Relaxed crystal structures

TiTaMo (I4mm), relaxed in r2SCAN:
{"group": "I4mm", "cell": {"a": 3.226, "c": 9.642}, "sites": [["Ti", "2a", 0, 0, 0], ["Ta", "2a", 0, 0, 0.3116], ["Mo", "2a", 0, 0, 0.6582]]}

Sr3Ni3Ga4 (R3m), relaxed in r2SCAN:
{"group": "R3m", "cell": {"a": 10.31, "c": 6.942}, "sites": [["Sr", "9b", 0.1321, 0.8679, 0], ["Ni", "9b", 0.2494, 0.7506, 0.3217], ["Ga", "3a", 0, 0, 0.349], ["Ga", "9b", 0.1371, 0.8629, 0.4979]]}

Sr3Ni3Ga4 (C2/m), relaxed in r2SCAN:
{"group": "C2/m", "cell": {"a": 16.676, "b": 4.192, "c": 6.5, "beta": 100.57}, "sites": [["Sr", "2d", 0, 0.5, 0.5], ["Sr", "4i", 0.8205, 0, 0.6933], ["Ni", "2a", 0, 0, 0], ["Ni", "4i", 0.7093, 0, 0.9819], ["Ga", "4i", 0.5736, 0, 0.0145], ["Ga", "4i", 0.1471, 0, 0.8084]]}

TcSi (P213), relaxed in r2SCAN:
{"group": "P2_13", "cell": {"a": 4.745}, "sites": [["Tc", "4a", 0.1153, 0.1153, 0.1153], ["Si", "4a", 0.4051, 0.4051, 0.4051]]}

Sc3Cu2Ga (P-3m1), relaxed in r2SCAN:
{"group": "P-3m1", "cell": {"a": 4.634, "c": 11.345}, "sites": [["Sc", "2c", 0, 0, 0.244], ["Sc", "2d", "1/3", "2/3", 0.0783], ["Sc", "2d", "1/3", "2/3", 0.5839], ["Cu", "1a", 0, 0, 0], ["Cu", "1b", 0, 0, 0.5], ["Cu", "2d", "1/3", "2/3", 0.8328], ["Ga", "2d", "1/3", "2/3", 0.3323]]}
